Relaxed crystal structures

Ba3Nb3HO8 (C2/m), relaxed in r2SCAN:
{"group": "C2/m", "cell": {"a": 10.056, "b": 5.812, "c": 7.113, "beta": 89.88}, "sites": [["Nb", "2a", 0, 0, 0], ["Nb", "4i", 0.3322, 0, 0.6681], ["Ba", "2c", 0, 0, 0.5], ["Ba", "4i", 0.3307, 0, 0.1626], ["H", "2d", 0, 0.5, 0.5], ["O", "4f", 0.25, 0.25, 0.5], ["O", "4i", 0.1681, 0, 0.8379], ["O", "8j", 0.0804, 0.2488, 0.1685]]}

Ba7ScHf6O20(OH) (P1), relaxed in r2SCAN:
{"group": "P1", "cell": {"a": 9.342, "b": 9.327, "c": 9.373, "alpha": 113.9, "beta": 113.65, "gamma": 113.03}, "sites": [["Sc", "1a", -0.0203, -0.0146, -0.0059], ["Hf", "1a", 0.5885, 0.2945, 0.1468], ["Hf", "1a", 0.1502, 0.5702, 0.2854], ["Hf", "1a", 0.7159, 0.8572, 0.4308], ["Hf", "1a", 0.2853, 0.1401, 0.5687], ["Hf", "1a", 0.8566, 0.4293, 0.7134], ["Hf", "1a", 0.4266, 0.7161, 0.8587], ["Ba", "1a", 0.5123, 0.5129, 0.5215], ["Ba", "1a", 0.0739, 0.7918, 0.6481], ["Ba", "1a", 0.6459, 0.0701, 0.7816], ["Ba", "1a", 0.2104, 0.3607, 0.9161], ["Ba", "1a", 0.7897, 0.6464, 0.0729], ["Ba", "1a", 0.3546, 0.9301, 0.2149], ["Ba", "1a", 0.9332, 0.2124, 0.3589], ["O", "1a", 0.2897, 0.1512, 0.0761], ["O", "1a", 0.8603, 0.42, 0.2103], ["O", "1a", 0.4324, 0.7229, 0.3595], ["O", "1a", 0.0022, 0.0005, 0.503], ["O", "1a", 0.5708, 0.2838, 0.6408], ["O", "1a", 0.1409, 0.5682, 0.7844], ["O", "1a", 0.7088, 0.8619, 0.9308], ["O", "1a", 0.1014, 0.2972, 0.1498], ["O", "1a", 0.6413, 0.5683, 0.2817], ["O", "1a", 0.214, 0.8545, 0.4291], ["O", "1a", 0.7888, 0.144, 0.571], ["O", "1a", 0.3583, 0.4298, 0.7154], ["O", "1a", 0.9275, 0.7118, 0.8573], ["O", "1a", 0.4854, -0.0038, -0.002], ["O", "1a", 0.14, 0.0675, 0.2872], ["O", "1a", 0.716, 0.3588, 0.4281], ["O", "1a", 0.2861, 0.642, 0.5712], ["O", "1a", 0.8511, 0.9224, 0.7092], ["O", "1a", 0.4321, 0.2151, 0.8591], ["O", "1a", -0.0007, 0.4973, -0.0014], ["O", "1a", 0.571, 0.7855, 0.142], ["H", "1a", 0.2724, 0.2518, 0.1262]]}

Ba6AuScHf4O18 (Immm), relaxed in r2SCAN:
{"group": "Immm", "cell": {"a": 5.867, "b": 17.6, "c": 8.326}, "sites": [["Au", "2a", 0, 0, 0], ["Sc", "2c", 0.5, 0.5, 0], ["Hf", "4g", 0, 0.3348, 0], ["Hf", "4h", 0, 0.3319, 0.5], ["Ba", "8l", 0, 0.1632, 0.2515], ["Ba", "4j", 0.5, 0, 0.2535], ["O", "4i", 0, 0, 0.242], ["O", "8l", 0, 0.3342, 0.2511], ["O", "8n", 0.2446, 0.0806, 0], ["O", "8n", 0.2507, 0.2475, 0], ["O", "8n", 0.25, 0.4153, 0]]}

Ba6AuScHf2Ti2O18 (Immm), relaxed in r2SCAN:
{"group": "Immm", "cell": {"a": 5.784, "b": 17.38, "c": 8.171}, "sites": [["Au", "2a", 0, 0, 0], ["Sc", "2c", 0.5, 0.5, 0], ["Ti", "4g", 0, 0.3382, 0], ["Hf", "4h", 0, 0.3296, 0.5], ["Ba", "8l", 0, 0.1668, 0.2517], ["Ba", "4j", 0.5, 0, 0.2534], ["O", "4i", 0, 0, 0.245], ["O", "8l", 0, 0.3332, 0.2439], ["O", "8n", 0.246, 0.0814, 0], ["O", "8n", 0.2467, 0.2505, 0], ["O", "8n", 0.2404, 0.4132, 0]]}

Ba6AuScAl2Ta2O18 (Immm), relaxed in r2SCAN:
{"group": "Immm", "cell": {"a": 5.728, "b": 17.223, "c": 7.979}, "sites": [["Au", "2a", 0, 0, 0], ["Sc", "2c", 0.5, 0.5, 0], ["Ta", "4g", 0, 0.3312, 0], ["Al", "4h", 0, 0.3255, 0.5], ["Ba", "8l", 0, 0.1648, 0.2448], ["Ba", "4j", 0.5, 0, 0.2398], ["O", "4i", 0, 0, 0.2471], ["O", "8l", 0, 0.3305, 0.2546], ["O", "8n", 0.2527, 0.0843, 0], ["O", "8n", 0.2527, 0.2484, 0], ["O", "8n", 0.2409, 0.4121, 0]]}

Ba6AuScHf2Ti2O18 (I4/mmm), relaxed in r2SCAN:
{"group": "I4/mmm", "cell": {"a": 5.778, "c": 24.572}, "sites": [["Au", "2a", 0, 0, 0], ["Sc", "2b", 0, 0, 0.5], ["Hf", "4e", 0, 0, 0.169], ["Ti", "4e", 0, 0, 0.3363], ["Ba", "8g", 0, 0.5, 0.0833], ["Ba", "4d", 0, 0.5, 0.25], ["O", "4e", 0, 0, 0.0817], ["O", "4e", 0, 0, 0.2509], ["O", "4e", 0, 0, 0.4135], ["O", "8h", 0.245, 0.245, 0], ["O", "16m", 0.2562, 0.2562, 0.1665]]}

Ba6AuScHf2Ge2O18 (I4/mmm), relaxed in r2SCAN:
{"group": "I4/mmm", "cell": {"a": 5.737, "c": 24.29}, "sites": [["Au", "2a", 0, 0, 0], ["Sc", "2b", 0, 0, 0.5], ["Hf", "4e", 0, 0, 0.1696], ["Ge", "4e", 0, 0, 0.3345], ["Ba", "8g", 0, 0.5, 0.0837], ["Ba", "4d", 0, 0.5, 0.25], ["O", "4e", 0, 0, 0.0825], ["O", "4e", 0, 0, 0.2537], ["O", "4e", 0, 0, 0.4117], ["O", "8h", 0.2452, 0.2452, 0], ["O", "16m", 0.2585, 0.2585, 0.1675]]}

Ba5SrAuScHf2Ti2O18 (I-4m2), relaxed in r2SCAN:
{"group": "I-4m2", "cell": {"a": 5.762, "c": 24.472}, "sites": [["Au", "2a", 0, 0, 0], ["Sc", "2b", 0, 0, 0.5], ["Hf", "4e", 0, 0, 0.1697], ["Ti", "4e", 0, 0, 0.335], ["Ba", "4f", 0, 0.5, 0.0839], ["Ba", "4f", 0, 0.5, 0.9165], ["Sr", "2c", 0, 0.5, 0.25], ["Ba", "2d", 0, 0.5, 0.75], ["O", "4e", 0, 0, 0.082], ["O", "4e", 0, 0, 0.2515], ["O", "4e", 0, 0, 0.4129], ["O", "8g", 0.2451, 0.2451, 0], ["O", "16j", 0.2542, 0.2579, 0.168]]}

Ba5SrAuScHf2Ti2O18 (Imm2), relaxed in r2SCAN:
{"group": "Imm2", "cell": {"a": 5.759, "b": 5.763, "c": 24.488}, "sites": [["Au", "2a", 0, 0, 0.0003], ["Sc", "2a", 0, 0, 0.5003], ["Hf", "2a", 0, 0, 0.1676], ["Hf", "2a", 0, 0, 0.8306], ["Ti", "2a", 0, 0, 0.3359], ["Ti", "2a", 0, 0, 0.6622], ["Sr", "2b", 0, 0.5, 0.083], ["Ba", "2b", 0, 0.5, 0.9171], ["Ba", "2b", 0, 0.5, 0.4166], ["Ba", "2b", 0, 0.5, 0.5828], ["Ba", "2b", 0, 0.5, 0.2488], ["Ba", "2b", 0, 0.5, 0.7493], ["O", "2a", 0, 0, 0.0814], ["O", "2a", 0, 0, 0.2501], ["O", "2a", 0, 0, 0.4134], ["O", "2a", 0, 0, 0.9183], ["O", "2a", 0, 0, 0.7483], ["O", "2a", 0, 0, 0.5856], ["O", "8e", 0.2415, 0.2483, 0.0013], ["O", "8e", 0.2545, 0.258, 0.1647], ["O", "8e", 0.2564, 0.2562, 0.8331]]}

Ba5SrAuScHf2Ti2O18 (P3m1), relaxed in r2SCAN:
{"group": "P3m1", "cell": {"a": 5.827, "c": 14.402}, "sites": [["Sr", "1a", 0, 0, 0.2508], ["Ba", "1a", 0, 0, 0.75], ["Ba", "1b", "1/3", "2/3", 0.108], ["Ba", "1b", "1/3", "2/3", 0.3969], ["Ba", "1c", "2/3", "1/3", 0.5935], ["Ba", "1c", "2/3", "1/3", 0.9106], ["Hf", "1a", 0, 0, 0.0038], ["Hf", "1a", 0, 0, 0.4946], ["Ti", "1c", "2/3", "1/3", 0.157], ["Ti", "1c", "2/3", "1/3", 0.3424], ["Au", "1b", "1/3", "2/3", 0.6562], ["Sc", "1b", "1/3", "2/3", 0.851], ["O", "3d", 0.5181, 0.4819, 0.2517], ["O", "3d", 0.4883, 0.5117, 0.742], ["O", "3d", 0.8306, 0.1694, 0.0899], ["O", "3d", 0.8328, 0.1672, 0.4121], ["O", "3d", 0.168, 0.832, 0.5774], ["O", "3d", 0.1631, 0.8369, 0.9209]]}

Ba6AuScHf2Ti2O18 (P3m1), relaxed in r2SCAN:
{"group": "P3m1", "cell": {"a": 5.848, "c": 14.429}, "sites": [["Ba", "1a", 0, 0, 0.2508], ["Ba", "1a", 0, 0, 0.7501], ["Ba", "1b", "1/3", "2/3", 0.107], ["Ba", "1b", "1/3", "2/3", 0.3987], ["Ba", "1c", "2/3", "1/3", 0.5938], ["Ba", "1c", "2/3", "1/3", 0.9115], ["Hf", "1a", 0, 0, 0.0026], ["Hf", "1a", 0, 0, 0.4961], ["Ti", "1c", "2/3", "1/3", 0.1566], ["Ti", "1c", "2/3", "1/3", 0.3432], ["Au", "1b", "1/3", "2/3", 0.6566], ["Sc", "1b", "1/3", "2/3", 0.8508], ["O", "3d", 0.519, 0.481, 0.2519], ["O", "3d", 0.4879, 0.5121, 0.7422], ["O", "3d", 0.8291, 0.1709, 0.0877], ["O", "3d", 0.8314, 0.1686, 0.4146], ["O", "3d", 0.1679, 0.8321, 0.5782], ["O", "3d", 0.1631, 0.8369, 0.9205]]}

Ba5SrAuScHf2Ti2O18 (Cm), relaxed in r2SCAN:
{"group": "Cm", "cell": {"a": 10.087, "b": 5.823, "c": 14.428, "beta": 90.21}, "sites": [["Ba", "2a", 0, 0, 0.25], ["Ba", "2a", -0.002, 0, 0.7499], ["Sr", "2a", 0.3288, 0, 0.1195], ["Ba", "2a", 0.3336, 0, 0.3991], ["Ba", "2a", 0.6669, 0, 0.5932], ["Ba", "2a", 0.6626, 0, 0.911], ["Hf", "2a", -0.0029, 0, 0.0022], ["Hf", "2a", 0.0006, 0, 0.4951], ["Ti", "2a", 0.6663, 0, 0.1538], ["Ti", "2a", 0.6677, 0, 0.3412], ["Au", "2a", 0.3343, 0, 0.6561], ["Sc", "2a", 0.3282, 0, 0.8516], ["O", "2a", 0.5171, 0, 0.2457], ["O", "4b", 0.7409, 0.775, 0.2516], ["O", "2a", 0.4868, 0, 0.7442], ["O", "4b", 0.7552, 0.7326, 0.7402], ["O", "2a", 0.8354, 0, 0.0934], ["O", "4b", 0.5936, 0.2466, 0.0845], ["O", "2a", 0.8287, 0, 0.4146], ["O", "4b", 0.5814, 0.246, 0.4118], ["O", "2a", 0.1712, 0, 0.5742], ["O", "4b", 0.9186, 0.2517, 0.5779], ["O", "2a", 0.1515, 0, 0.9118], ["O", "4b", 0.9093, 0.2454, 0.9238]]}
